Relaxed structures from a DFT study of Cl on Se's site next to N on Se's site in WSe2 (P63/mmc); 2H polytype, at the measured lattice

They can include metastable forms, forms that only their symmetry keeps from distorting, and reference structures, such as a clean host or a free molecule. Many lattices were held, and may come from another functional. Learned potentials proposed many of the starting structures, and made any amorphous part.

A supercell with the defect (1 Cl, 1 N, 78 Se and 40 W atoms), relaxed in r2SCAN:
120
Lattice="6.564 -11.3692 0 3.282 0 12.96 -11.487 -8.5269 0" pbc="T T T"
Se -3.285 -18.947 1.571
Se -4.924 -16.108 1.576
Se -1.643 -16.108 1.572
Se -6.564 -13.264 1.573
Se -3.283 -13.264 1.571
Se 0.002 -13.264 1.575
Se 3.28 -13.264 1.581
Se -8.204 -10.423 1.57
Se -4.924 -10.423 1.571
Se -1.641 -10.422 1.572
Se 1.642 -10.423 1.577
Se 4.922 -10.422 1.582
Se -6.566 -7.579 1.571
Se -3.281 -7.578 1.572
Se 0 -7.578 1.574
Se 3.281 -7.583 1.577
Se -4.924 -4.738 1.574
Se -1.642 -4.736 1.576
Se 1.64 -4.738 1.576
Se -0.002 -1.898 1.577
W -4.921 -18.002 3.247
W -1.642 -18.003 3.242
W -6.565 -15.159 3.243
W -3.283 -15.158 3.241
W -0.002 -15.16 3.242
W -8.205 -12.314 3.244
W -4.921 -12.316 3.241
W -1.641 -12.316 3.241
W 1.641 -12.315 3.247
W 4.925 -12.318 3.25
W -9.846 -9.474 3.236
W -6.567 -9.474 3.241
W -3.284 -9.474 3.24
W -0.002 -9.474 3.243
W 3.282 -9.476 3.249
W -4.924 -6.632 3.241
W -1.641 -6.631 3.243
W 1.641 -6.631 3.245
W -3.285 -3.791 3.246
W 0 -3.789 3.247
Se -3.279 -18.956 4.913
Se -4.923 -16.106 4.912
Se -1.643 -16.107 4.91
Se -6.563 -13.261 4.911
Se -3.281 -13.263 4.91
Se -0.002 -13.265 4.911
Se 3.283 -13.266 4.916
Se -8.211 -10.418 4.911
Se -4.925 -10.42 4.91
Se -1.644 -10.421 4.91
Se 1.637 -10.421 4.915
Se 4.926 -10.422 4.917
Se -6.565 -7.58 4.91
Se -3.283 -7.579 4.91
Se -0.001 -7.579 4.912
Se 3.281 -7.577 4.915
Se -4.926 -4.738 4.913
Se -1.642 -4.737 4.914
Se 1.643 -4.735 4.914
Se 0.009 -1.891 4.916
Se -3.282 -15.164 8.04
Se -0.009 -15.176 8.035
Se 3.284 -15.162 8.043
Se -4.924 -12.314 8.039
Se -1.634 -12.315 8.035
Se 1.663 -12.321 8.036
Se -3.295 -9.472 8.035
Se 0.01 -9.467 8.04
Se 3.31 -9.479 8.044
Se -4.947 -6.648 8.042
Se -1.638 -6.615 8.039
Se 1.65 -6.605 8.044
Se 4.93 -6.628 8.037
Se -1.703 -18.062 8.064
Se 5.007 -12.341 8.066
Se -6.646 -9.499 8.064
Se 6.625 -9.529 8.065
Se 0.023 -3.706 8.066
Se 3.267 -3.71 8.066
N 1.643 -0.948 8.823
W -1.652 -16.112 9.713
W 1.633 -16.116 9.706
W -3.277 -13.262 9.704
W 0.009 -13.27 9.7
W 3.292 -13.274 9.714
W -4.93 -10.427 9.713
W -1.642 -10.417 9.7
W 1.656 -10.423 9.705
W 4.949 -10.433 9.719
W -6.588 -7.596 9.719
W -3.287 -7.578 9.704
W 0.005 -7.566 9.705
W 3.291 -7.573 9.708
W 6.57 -7.578 9.713
W -1.642 -4.725 9.715
W 1.644 -4.71 9.719
W 4.931 -4.732 9.715
W 8.204 -10.545 9.75
W 0.11 -1.833 9.752
W 3.176 -1.835 9.752
Se -1.663 -18.009 11.386
Se -3.28 -15.151 11.378
Se -0.003 -15.163 11.374
Se 3.271 -15.167 11.377
Se -4.912 -12.317 11.378
Se -1.63 -12.313 11.369
Se 1.647 -12.318 11.373
Se 4.941 -12.331 11.387
Se -6.579 -9.49 11.387
Se -3.282 -9.471 11.373
Se 0.007 -9.469 11.367
Se 3.296 -9.474 11.376
Se 6.585 -9.477 11.386
Se -4.933 -6.642 11.378
Se -1.641 -6.627 11.374
Se 1.648 -6.621 11.377
Se 4.927 -6.629 11.382
Se -0.003 -3.768 11.388
Se 3.291 -3.771 11.386
Cl 8.207 -12.316 11.579

A supercell with the defect (1 N, 79 Se and 40 W atoms, charge -1), relaxed in r2SCAN:
120
Lattice="6.564 -11.3692 0 3.282 0 12.96 -11.487 -8.5269 0" pbc="T T T"
Se -3.286 -18.948 1.571
Se -4.925 -16.109 1.575
Se -1.644 -16.109 1.572
Se -6.567 -13.265 1.572
Se -3.285 -13.265 1.57
Se 0.001 -13.265 1.574
Se 3.277 -13.266 1.58
Se -8.206 -10.423 1.571
Se -4.926 -10.423 1.57
Se -1.643 -10.422 1.571
Se 1.641 -10.423 1.575
Se 4.921 -10.42 1.581
Se -6.568 -7.579 1.571
Se -3.283 -7.579 1.572
Se -0.001 -7.578 1.573
Se 3.28 -7.582 1.575
Se -4.925 -4.738 1.573
Se -1.643 -4.736 1.575
Se 1.638 -4.737 1.576
Se -0.001 -1.9 1.577
W -4.922 -18.002 3.248
W -1.644 -18.003 3.243
W -6.566 -15.159 3.244
W -3.285 -15.158 3.241
W -0.004 -15.16 3.242
W -8.207 -12.314 3.244
W -4.923 -12.316 3.24
W -1.643 -12.317 3.24
W 1.639 -12.316 3.246
W 4.924 -12.318 3.246
W -9.847 -9.475 3.239
W -6.569 -9.475 3.241
W -3.286 -9.474 3.24
W -0.003 -9.475 3.242
W 3.28 -9.476 3.248
W -4.927 -6.632 3.241
W -1.643 -6.631 3.243
W 1.64 -6.631 3.245
W -3.286 -3.792 3.246
W -0.001 -3.791 3.248
Se -3.281 -18.956 4.916
Se -4.925 -16.106 4.913
Se -1.644 -16.108 4.911
Se -6.565 -13.261 4.912
Se -3.283 -13.263 4.91
Se -0.003 -13.265 4.911
Se 3.282 -13.265 4.915
Se -8.212 -10.419 4.914
Se -4.927 -10.421 4.91
Se -1.645 -10.422 4.909
Se 1.636 -10.422 4.915
Se 4.924 -10.423 4.917
Se -6.567 -7.581 4.912
Se -3.285 -7.579 4.909
Se -0.002 -7.579 4.912
Se 3.28 -7.577 4.915
Se -4.928 -4.739 4.913
Se -1.643 -4.738 4.915
Se 1.641 -4.735 4.916
Se 0.005 -1.891 4.917
Se -3.282 -15.167 8.033
Se -0.004 -15.175 8.032
Se 3.289 -15.159 8.037
Se -4.926 -12.314 8.032
Se -1.633 -12.316 8.032
Se 1.664 -12.319 8.034
Se -3.294 -9.47 8.033
Se 0.009 -9.469 8.038
Se 3.305 -9.479 8.042
Se -4.939 -6.644 8.038
Se -1.634 -6.616 8.037
Se 1.649 -6.611 8.042
Se 4.926 -6.632 8.034
Se -1.689 -18.065 8.06
Se 5.005 -12.328 8.063
Se -6.641 -9.486 8.06
Se 6.613 -9.533 8.061
Se 0.034 -3.716 8.062
Se 3.259 -3.721 8.061
N 1.644 -0.949 8.75
W -1.651 -16.112 9.704
W 1.64 -16.113 9.702
W -3.278 -13.264 9.698
W 0.01 -13.269 9.697
W 3.296 -13.273 9.707
W -4.93 -10.428 9.704
W -1.643 -10.418 9.697
W 1.653 -10.422 9.704
W 4.938 -10.427 9.72
W -6.573 -7.587 9.718
W -3.283 -7.574 9.702
W 0.007 -7.569 9.704
W 3.286 -7.577 9.706
W 6.573 -7.579 9.705
W -1.639 -4.723 9.708
W 1.646 -4.725 9.72
W 4.931 -4.732 9.706
W 8.206 -10.567 9.757
W 0.129 -1.823 9.76
W 3.16 -1.825 9.759
Se -1.658 -18.007 11.379
Se -3.279 -15.155 11.37
Se -0.002 -15.164 11.367
Se 3.279 -15.162 11.372
Se -4.915 -12.317 11.37
Se -1.632 -12.316 11.363
Se 1.651 -12.32 11.369
Se 4.941 -12.329 11.382
Se -6.575 -9.487 11.38
Se -3.285 -9.472 11.367
Se 0.003 -9.473 11.365
Se 3.291 -9.473 11.378
Se 6.584 -9.476 11.38
Se -4.925 -6.636 11.377
Se -1.637 -6.624 11.37
Se 1.648 -6.627 11.379
Se 4.929 -6.629 11.373
Se 0.001 -3.77 11.383
Se 3.292 -3.773 11.38
Se 8.209 -12.315 11.603
